Relaxed crystal structures

K2TeBr6 (P4/mnc), relaxed in r2SCAN+rVV10:
{"group": "P4/mnc", "cell": {"a": 7.318, "c": 11.039}, "sites": [["K", "4d", 0, 0.5, 0.25], ["Te", "2a", 0, 0, 0], ["Br", "4e", 0, 0, 0.2463], ["Br", "8h", 0.1982, 0.3126, 0]]}

Mg2HfBr6 (P3m1), relaxed in r2SCAN+rVV10:
{"group": "P3m1", "cell": {"a": 3.673, "c": 19.527}, "sites": [["Hf", "1a", 0, 0, 0], ["Br", "1b", "1/3", "2/3", 0.0898], ["Br", "1b", "1/3", "2/3", 0.9102], ["Br", "1a", 0, 0, 0.2565], ["Mg", "1b", "1/3", "2/3", 0.3361], ["Br", "1c", "2/3", "1/3", 0.4157], ["Br", "1a", 0, 0, 0.5846], ["Mg", "1b", "1/3", "2/3", 0.6642], ["Br", "1c", "2/3", "1/3", 0.7438]]}

Mg2ZrBr6 (P3m1), relaxed in r2SCAN:
{"group": "P3m1", "cell": {"a": 3.728, "c": 20.293}, "sites": [["Zr", "1a", 0, 0, 0], ["Br", "1b", "1/3", "2/3", 0.0869], ["Br", "1b", "1/3", "2/3", 0.9132], ["Br", "1a", 0, 0, 0.2603], ["Mg", "1b", "1/3", "2/3", 0.3361], ["Br", "1c", "2/3", "1/3", 0.412], ["Br", "1a", 0, 0, 0.5878], ["Mg", "1b", "1/3", "2/3", 0.6636], ["Br", "1c", "2/3", "1/3", 0.7395]]}
